Relaxed structures from a DFT study of an O vacancy near the interface of SiO2 on the polar faces of 4H-SiC

They can include metastable forms and reference structures, such as a clean host or a free molecule. Learned potentials proposed many of the starting structures, and made any amorphous part.

A periodic cell (C182H16O125Si240, charge +2), relaxed in HSE06:
563
Lattice="10.6704 11.089 0 -11.524 11.089 0 -0.8096 0.6209 25.9901" pbc="T T T"
C 4.059 4.642 0.513
C 3.654 15.69 0.48
C 3.165 7.64 0.637
C 2.746 18.707 0.627
C 0.958 5.319 0.73
C -4.937 6.848 0.699
C 6.173 6.893 0.708
C -2.823 9.038 0.707
C 8.275 9.129 0.734
C -3.553 12.142 0.743
C -6.567 12.729 0.664
C 4.521 12.7 0.653
C 0.53 16.405 0.715
C -0.188 0.175 0.781
C 1.912 2.406 0.791
C -1.074 3.098 0.788
C -1.913 6.114 0.822
C 0.188 8.304 0.82
C -5.781 9.814 0.786
C -8.754 10.57 0.773
C 2.321 10.58 0.777
C -0.672 11.214 0.775
C 1.464 13.477 0.765
C -1.508 14.154 0.791
C 6.635 14.941 0.757
C -4.483 14.985 0.777
C -2.353 17.191 0.756
C -0.243 19.412 0.795
C 5.324 9.818 0.852
C 7.528 11.923 0.856
Si 2.333 16.927 1.149
Si 2.747 5.863 1.187
Si 3.211 13.976 1.236
Si -6.217 8.079 1.333
Si -4.057 10.333 1.282
Si 6.198 13.209 1.32
Si -7.868 13.982 1.271
Si -5.776 16.188 1.318
Si 5.32 16.194 1.282
Si -3.621 18.471 1.325
Si 1.482 19.911 1.348
Si -2.37 4.364 1.386
Si -3.259 7.345 1.368
Si 4.851 8.119 1.38
Si 1.886 8.847 1.371
Si -1.12 9.516 1.39
Si -7.039 11.042 1.382
Si 4.034 11.05 1.395
Si -10.017 11.767 1.423
Si 1.027 11.767 1.4
Si -4.909 13.267 1.375
Si 0.183 14.68 1.388
Si -2.775 15.429 1.385
Si -0.651 17.698 1.418
Si -1.508 20.64 1.397
Si 0.649 3.605 1.452
Si -0.23 6.612 1.467
Si 7.001 10.267 1.543
Si -1.887 12.467 1.509
Si 9.207 12.452 1.472
C 2.749 5.846 3.126
C 2.33 16.926 3.105
C -2.351 4.367 3.25
C -3.222 7.328 3.241
C -6.213 8.071 3.214
C 4.879 8.066 3.24
C 1.91 8.813 3.246
C -4.057 10.319 3.196
C -4.919 13.249 3.249
C 6.193 13.218 3.216
C -7.888 13.995 3.18
C 3.205 13.981 3.159
C -5.789 16.214 3.195
C 5.312 16.19 3.18
C -3.645 18.429 3.212
C 1.486 19.899 3.23
C 0.628 3.617 3.29
C -0.216 6.58 3.303
C -1.095 9.529 3.265
C -7.049 11.04 3.252
C 4.04 11.036 3.265
C -10.033 11.768 3.284
C 1.044 11.764 3.271
C -1.916 12.486 3.338
C 9.186 12.495 3.313
C 0.199 14.706 3.261
C -2.781 15.459 3.253
C -0.654 17.675 3.271
C -1.51 20.636 3.267
C 7.023 10.271 3.357
Si 2.356 4.13 3.846
Si 4.444 6.339 3.842
Si -4.506 8.579 3.844
Si 4.897 14.466 3.832
Si 1.924 15.215 3.818
Si 4.027 17.425 3.814
Si 1.076 18.161 3.84
Si 0.218 1.895 3.937
Si -0.652 4.857 3.909
Si -3.659 5.601 3.855
Si 1.499 7.082 3.869
Si -1.519 7.816 3.901
Si 6.59 8.541 3.91
Si -7.481 9.306 3.871
Si 3.605 9.314 3.893
Si 0.616 10.036 3.895
Si -2.369 10.759 3.908
Si 8.743 10.765 3.937
Si -5.341 11.522 3.875
Si 5.737 11.523 3.914
Si -8.319 12.27 3.882
Si 2.758 12.272 3.871
Si -0.213 12.994 3.929
Si -3.214 13.732 3.897
Si 7.88 13.728 3.889
Si -6.199 14.478 3.861
Si -1.07 15.944 3.888
Si -4.068 16.696 3.851
Si -1.934 18.909 3.889
Si 0.211 21.12 3.897
C 2.349 4.129 5.741
C -3.651 5.598 5.739
C 4.454 6.342 5.733
C -4.504 8.57 5.736
C -6.204 14.477 5.748
C 4.895 14.467 5.731
C 1.924 15.216 5.725
C -4.076 16.692 5.737
C 4.032 17.432 5.715
C 1.071 18.164 5.733
C 0.206 1.9 5.8
C -0.652 4.853 5.774
C 1.498 7.076 5.753
C -1.51 7.812 5.773
C 6.589 8.549 5.777
C -7.484 9.306 5.758
C 3.613 9.304 5.774
C 0.624 10.033 5.779
C -2.37 10.76 5.781
C 8.736 10.765 5.799
C -5.347 11.511 5.758
C 5.741 11.513 5.783
C -8.33 12.267 5.77
C 2.76 12.264 5.764
C -0.222 12.992 5.796
C -3.221 13.729 5.769
C 7.876 13.724 5.765
C -1.076 15.946 5.761
C -1.938 18.905 5.766
C 0.204 21.122 5.78
Si 0.644 3.632 6.391
Si -2.368 4.365 6.378
Si 2.765 5.846 6.397
Si -0.214 6.583 6.38
Si -3.231 7.331 6.365
Si -6.208 8.066 6.371
Si 4.882 8.062 6.398
Si -9.181 8.797 6.392
Si 1.909 8.802 6.402
Si -1.085 9.536 6.407
Si -4.077 10.281 6.403
Si 7.02 10.279 6.414
Si -7.051 11.026 6.4
Si 4.036 11.031 6.41
Si -10.034 11.76 6.415
Si 1.057 11.763 6.41
Si -1.94 12.489 6.39
Si 9.158 12.493 6.402
Si -4.929 13.23 6.385
Si 6.164 13.234 6.39
Si -7.902 13.985 6.4
Si 3.193 13.985 6.386
Si 0.22 14.723 6.379
Si -2.788 15.455 6.374
Si -5.786 16.205 6.368
Si 5.306 16.2 6.355
Si 2.342 16.934 6.377
Si -0.637 17.672 6.369
Si -3.65 18.413 6.383
Si -1.503 20.625 6.412
C -2.363 4.361 8.248
C -5.367 5.114 8.234
C -0.208 6.585 8.247
C -3.233 7.335 8.234
C -2.788 15.451 8.245
C -5.792 16.205 8.243
C -0.634 17.676 8.24
C -3.654 18.421 8.246
C 0.649 3.631 8.26
C 2.763 5.844 8.284
C -6.207 8.066 8.261
C 4.887 8.063 8.277
C -9.185 8.799 8.276
C 1.909 8.799 8.283
C -1.084 9.538 8.283
C -4.08 10.283 8.287
C 7.019 10.282 8.294
C -7.057 11.023 8.288
C 4.036 11.023 8.294
C -10.04 11.763 8.295
C 1.055 11.763 8.291
C -1.944 12.484 8.255
C 9.154 12.486 8.263
C -4.939 13.219 8.259
C 6.16 13.221 8.262
C -7.905 13.978 8.289
C 3.193 13.978 8.278
C 0.223 14.722 8.251
C 2.337 16.934 8.27
C -1.507 20.627 8.286
Si -1.932 6.118 8.827
Si -1.479 14.198 8.847
Si -4.527 14.949 8.838
Si 6.568 14.952 8.838
Si -2.353 17.205 8.83
Si -1.053 3.11 8.856
Si 1.055 5.349 8.918
Si -4.93 6.833 8.887
Si -7.903 7.567 8.915
Si 3.189 7.567 8.927
Si 0.199 8.304 8.906
Si -2.799 9.048 8.906
Si -5.784 9.785 8.925
Si 5.312 9.786 8.93
Si -8.76 10.524 8.919
Si 2.333 10.526 8.92
Si -11.757 11.27 8.915
Si -0.662 11.27 8.91
Si -3.646 12.01 8.92
Si 7.451 12.011 8.924
Si -6.636 12.743 8.946
Si 4.46 12.745 8.943
Si -9.609 13.493 8.931
Si 1.488 13.495 8.921
Si -7.485 15.7 8.925
Si 3.611 15.701 8.913
Si 0.632 16.439 8.907
Si -5.354 17.921 8.898
Si -0.222 19.392 8.904
Si -3.221 20.137 8.912
C -1.042 3.095 10.71
C -1.933 6.122 10.67
C -1.469 14.184 10.703
C -4.538 14.938 10.684
C 6.559 14.939 10.683
C -2.356 17.21 10.672
C 1.053 5.343 10.82
C -4.929 6.831 10.78
C -7.901 7.569 10.816
C 3.194 7.567 10.823
C 0.194 8.296 10.789
C -2.801 9.046 10.795
C -5.786 9.785 10.824
C 5.312 9.784 10.826
C -8.768 10.525 10.802
C 2.329 10.525 10.8
C -11.763 11.276 10.799
C -0.668 11.276 10.794
C -3.644 12.013 10.824
C 7.454 12.013 10.826
C -9.614 13.5 10.83
C 1.484 13.502 10.82
C -7.483 15.699 10.825
C 3.615 15.701 10.814
C 0.629 16.434 10.811
C -5.354 17.919 10.787
C -0.229 19.385 10.789
C -3.225 20.135 10.798
C -6.642 12.74 10.868
C 4.456 12.741 10.863
Si -2.363 4.356 11.093
Si -2.788 15.444 11.092
Si -5.324 5.095 11.386
Si -0.257 6.562 11.398
Si -3.214 7.3 11.387
Si -9.197 8.8 11.418
Si 1.897 8.8 11.417
Si -1.084 9.544 11.394
Si -4.076 10.281 11.442
Si 7.023 10.28 11.441
Si -10.05 11.766 11.41
Si 1.046 11.768 11.4
Si 0.179 14.714 11.449
Si -5.749 16.182 11.393
Si 2.341 16.934 11.449
Si -0.68 17.651 11.397
Si -3.637 18.387 11.39
Si -1.507 20.632 11.397
Si -1.509 1.427 11.457
Si 0.604 3.622 11.46
Si 2.765 5.843 11.457
Si -6.194 8.061 11.464
Si 4.904 8.059 11.466
Si -7.074 10.998 11.482
Si 4.023 10.999 11.476
Si -1.936 12.516 11.452
Si -4.916 13.254 11.454
Si 6.18 13.256 11.45
Si -7.921 13.991 11.504
Si 3.176 13.995 11.493
C -2.358 4.338 12.814
C -2.785 15.426 12.813
C -5.279 5.081 13.263
C -0.286 6.53 13.294
C -3.196 7.268 13.279
C -9.218 8.795 13.289
C 1.877 8.796 13.284
C -1.082 9.558 13.259
C -4.078 10.28 13.328
C 7.02 10.278 13.325
C -10.049 11.766 13.264
C 1.049 11.77 13.251
C -5.706 16.169 13.27
C 2.359 16.948 13.349
C -0.71 17.62 13.294
C -3.621 18.356 13.281
C -1.507 20.646 13.263
C -1.516 1.451 13.428
C 0.562 3.624 13.408
C 2.782 5.857 13.358
C -6.177 8.054 13.402
C 4.92 8.052 13.401
C -7.079 10.979 13.401
C 4.02 10.979 13.392
C -1.942 12.54 13.423
C -4.903 13.266 13.383
C 6.194 13.266 13.377
C 3.156 14.014 13.447
C 0.137 14.717 13.394
C -7.943 14.01 13.461
Si -0.905 4.792 13.843
Si -3.46 5.436 13.789
Si -1.501 7.814 13.843
Si -1.329 15.881 13.839
Si -3.884 16.524 13.791
Si -1.926 18.902 13.844
Si -2.743 2.881 13.871
Si -6.542 6.297 13.917
Si 4.553 6.295 13.922
Si 1.419 7.072 13.89
Si -10.478 10.044 13.881
Si 0.618 10.048 13.87
Si -2.368 10.773 13.93
Si 8.729 10.774 13.928
Si 2.736 12.24 13.941
Si -3.168 13.969 13.872
Si 0.996 18.16 13.89
Si 0.221 1.871 13.995
Si 2.242 4.194 14.04
Si -4.433 8.525 13.958
Si 6.665 8.524 13.956
Si -7.541 9.213 14.033
Si 3.555 9.213 14.02
Si -5.358 11.517 13.967
Si 5.741 11.517 13.957
Si -8.365 12.235 13.962
Si -0.204 12.967 13.974
Si -6.177 14.502 13.961
Si 4.921 14.503 13.952
Si 1.818 15.286 14.029
C -2.379 4.405 15.13
C -2.8 15.495 15.128
H 1.257 7.147 15.337
H 0.839 18.23 15.338
O -6.31 6.155 15.546
O -1.557 7.941 15.472
O -10.427 10.209 15.525
O 0.672 10.224 15.511
O -1.984 19.032 15.474
O 4.776 6.153 15.551
O -4.106 8.557 15.587
O 6.991 8.558 15.586
O -7.77 8.934 15.649
O 3.322 8.923 15.632
O -2.362 10.506 15.559
O 8.733 10.511 15.557
O -5.482 11.527 15.582
O 5.624 11.53 15.571
O -8.579 12.118 15.591
O 2.53 12.131 15.568
O -0.002 12.759 15.632
O -6.023 14.714 15.591
O 5.079 14.711 15.583
O 1.556 15.577 15.643
O 0.415 1.65 15.655
O 1.976 4.473 15.656
Si -2.612 8.996 16.124
Si -3.038 20.089 16.121
H -2.397 4.445 16.215
Si -10.002 11.629 16.215
Si 1.103 11.65 16.182
H -2.815 15.536 16.213
Si -6.36 15.994 16.519
Si 4.743 15.993 16.511
H -0.731 1.728 17.122
Si 2.377 5.119 17.093
O 2.416 6.733 17.087
Si -8.024 8.242 17.109
Si 3.06 8.224 17.084
Si -5.328 11.84 17.144
Si 5.77 11.82 17.136
H -1.139 12.853 17.066
Si 1.96 16.222 17.081
O 2.013 17.835 17.086
O 6.997 12.845 17.334
O -4.099 12.871 17.308
O -7.667 15.646 17.405
O 3.435 15.646 17.392
O -4.853 5.259 17.659
O -2.357 8.924 17.694
O 4.436 12.52 17.744
O -5.28 16.357 17.658
O -2.787 20.032 17.691
O -6.571 8.188 17.8
O 4.516 8.156 17.771
O 6.048 10.384 17.842
O -9.888 11.488 17.817
O 1.23 11.519 17.778
O -6.658 12.553 17.752
O -5.048 10.414 17.872
O -1.527 12.634 17.922
O -1.112 1.525 17.985
O 2.06 9.092 18.013
O -9.023 9.093 18.058
O 1.48 4.573 18.33
O 1.06 15.674 18.309
Si -2.935 13.248 18.358
Si 8.142 13.223 18.402
O -2.426 3.755 18.53
O -2.824 14.866 18.498
Si 5.554 9.046 18.608
Si -5.535 9.076 18.647
O -2.186 6.46 18.732
O -2.602 17.558 18.692
Si -2.724 7.977 18.943
Si -9.633 10.311 18.929
Si 1.44 10.319 18.859
Si -3.153 19.064 18.924
O -4.763 19.156 19.044
O -4.33 8.086 19.069
Si -7.002 13.305 19.148
Si 4.087 13.284 19.131
Si -5.275 5.016 19.244
O 2.527 13.671 19.247
O -8.57 13.68 19.292
Si -5.672 16.124 19.25
O 5.015 14.548 19.418
O -6.087 14.579 19.433
Si -2.467 5.054 19.494
O 0.001 10.04 19.519
Si -2.851 16.156 19.473
Si 1.839 3.686 19.648
Si 1.429 14.781 19.62
O -0.374 21.095 19.646
H -6.711 17.032 19.728
H 4.341 17.001 19.709
O 7.697 12.53 19.803
O -3.37 12.552 19.754
O 4.812 9.538 19.943
O -6.252 9.56 19.998
O -3.939 5.215 20.14
O 2.437 10.631 20.117
O -4.323 16.307 20.13
O 0.476 2.991 20.195
O -8.61 10.653 20.161
O 0.07 14.087 20.162
O -2.032 8.573 20.27
O 4.469 12.226 20.289
O -6.593 12.255 20.296
O -2.484 19.649 20.261
Si 3.98 10.731 20.607
O -1.759 15.94 20.64
O -1.393 4.814 20.676
Si -1.004 9.724 20.73
Si -7.063 10.765 20.67
Si -1.44 20.747 20.803
O 2.373 4.629 20.893
O 1.994 15.706 20.857
Si -2.863 12.253 21.245
Si -0.586 3.555 21.286
O 9.223 10.937 21.305
O -1.854 10.984 21.267
Si 8.198 12.188 21.288
Si -0.963 14.679 21.27
O -2.007 13.546 21.724
O -1.608 2.404 21.777
O 1.042 6.697 21.771
O 0.655 17.743 21.8
O -0.104 9.124 21.951
O -0.652 20.078 22.056
Si 1.58 5.218 22.171
O 4.389 10.59 22.173
O -6.601 10.686 22.228
O 6.863 11.909 22.219
O -4.173 12 22.182
Si 1.234 16.273 22.171
O 0.33 4.207 22.492
O -0.029 15.273 22.476
Si 0.249 7.759 22.683
Si -0.229 18.699 22.756
Si 5.565 11.302 23.012
Si -5.466 11.517 23.043
O -1.131 7.061 23.198
O -1.579 17.888 23.194
O 2.424 5.437 23.55
O 2.149 16.436 23.502
O -6.247 12.672 23.837
O -2.15 4.708 24.002
O 1.138 7.978 24.028
O 6.187 10.133 24.027
O 4.823 12.369 23.98
O -2.74 15.568 24.126
O 0.712 18.982 24.054
O 3.867 8.225 24.239
O 3.895 14.716 24.236
O -7.397 14.769 24.225
O -5.989 5.974 24.308
O -7.173 8.146 24.269
O -4.431 8.251 24.288
O -8.712 10.092 24.345
O -4.928 10.652 24.288
O 8.739 10.736 24.307
O -11.025 11.353 24.328
O -1.775 13.136 24.332
O -6.551 17.066 24.284
O -1.139 2.263 24.378
Si -1.487 6.157 24.443
O 2.39 10.182 24.369
O -2.38 10.381 24.36
O 0 11.278 24.354
O -8.832 12.662 24.387
O 2.208 12.722 24.375
Si -2.004 17.001 24.464
Si -7.945 16.185 24.616
Si 3.324 16.176 24.584
Si -5.782 7.502 24.819
Si -8.661 8.535 24.768
Si 2.375 8.643 24.796
Si -3.785 9.677 24.84
Si 3.706 13.225 24.765
Si -7.386 13.275 24.768
Si -0.901 0.726 24.93
Si -9.536 11.323 24.925
Si 1.49 11.387 24.928
Si -1.474 11.646 24.902
Si -1.684 3.582 25.019
Si 4.982 7.393 24.97
Si 7.327 10.598 25.083
Si -2.735 14.225 25.061
O -0.167 5.64 25.31
O -0.612 16.818 25.307
O -3.115 17.89 25.296
O -2.527 6.92 25.388
O -4.081 13.245 25.361
O 7 12.207 25.46
H 1.062 3.019 25.684
H -4.803 4.483 25.652
H -0.643 8.892 25.716
H -6.62 10.45 25.683
H 0.569 14.105 25.661
H -5.272 15.574 25.673
H -1.082 20.003 25.69
H 4.574 10.471 25.751
